Relaxed point defects in Si4Mo3Ge2 (P4/nmm)

Each is one defect in a periodic cell, named by the atoms that it adds and removes. Nearby atoms may have rearranged, and its site needn't be the most stable one. Unless it was free, the lattice is the bulk crystal's, which may come from another functional.

One interstitial H atom (Ge16HMo24Si32), relaxed in r2SCAN with the lattice free:
73
Lattice="6.8068 0 0 6.8068 6.8092 0.0001 -17.0171 -17.023 22.9839" pbc="T T T"
Si 2.555 0.838 0.011
Si 5.958 0.838 0.011
Si 4.256 2.54 0.012
Si 7.66 2.54 0.012
Si 5.958 4.243 0.011
Si 9.362 4.243 0.011
Si 7.66 5.945 0.012
Si 11.063 5.945 0.011
Mo 0.853 0.838 1.902
Mo 4.256 0.838 1.902
Mo 4.256 4.243 1.902
Mo 7.66 4.243 1.902
Ge -0.849 -0.864 3.062
Ge 2.555 -0.864 3.062
Ge 2.555 2.54 3.063
Ge 5.958 2.54 3.063
Ge -2.55 -2.567 4.658
Ge 0.853 -2.567 4.657
Ge 0.853 0.838 4.657
Ge 4.256 0.838 4.658
Mo -4.253 -4.269 5.824
Mo -0.848 -4.269 5.824
Mo -0.848 -0.864 5.823
Mo 2.554 -0.864 5.823
Si -2.55 -4.269 7.705
Si 0.853 -4.269 7.715
Si -0.847 -2.566 7.709
Si 2.553 -2.566 7.709
Si 0.853 -0.864 7.713
Si 4.256 -0.864 7.704
Si 2.553 0.838 7.709
Si 5.96 0.838 7.709
Mo -5.954 -5.973 9.622
Mo -2.55 -5.972 9.613
Mo -2.55 -2.565 9.613
Mo 0.853 -2.563 9.622
Si -4.228 -7.673 10.738
Si -0.872 -7.673 10.738
Si -4.217 -4.268 10.733
Si -0.884 -4.268 10.733
Si -5.954 -6.1 12.197
Si -2.55 -5.971 12.236
Si -2.55 -2.565 12.236
Si 0.853 -2.434 12.196
H 0.853 -4.264 12.595
Mo -7.659 -7.673 13.385
Mo -4.249 -7.673 13.385
Mo -4.245 -4.268 13.383
Mo -0.856 -4.268 13.383
Si -9.357 -11.077 15.306
Si -5.954 -11.077 15.323
Si -7.656 -9.374 15.294
Si -4.252 -9.374 15.294
Si -5.954 -7.673 15.297
Si -2.55 -7.673 15.3
Si -4.252 -5.971 15.294
Si -0.849 -5.971 15.294
Mo -9.357 -9.374 17.181
Mo -5.954 -9.373 17.182
Mo -5.954 -5.972 17.182
Mo -2.55 -5.972 17.181
Ge -11.058 -11.078 18.351
Ge -7.656 -11.078 18.351
Ge -7.657 -7.673 18.352
Ge -4.251 -7.673 18.352
Ge -12.761 -12.78 19.946
Ge -9.357 -12.78 19.946
Ge -9.357 -9.376 19.946
Ge -5.954 -9.375 19.946
Mo -14.463 -14.482 21.103
Mo -11.059 -14.482 21.103
Mo -11.059 -11.078 21.103
Mo -7.656 -11.078 21.103
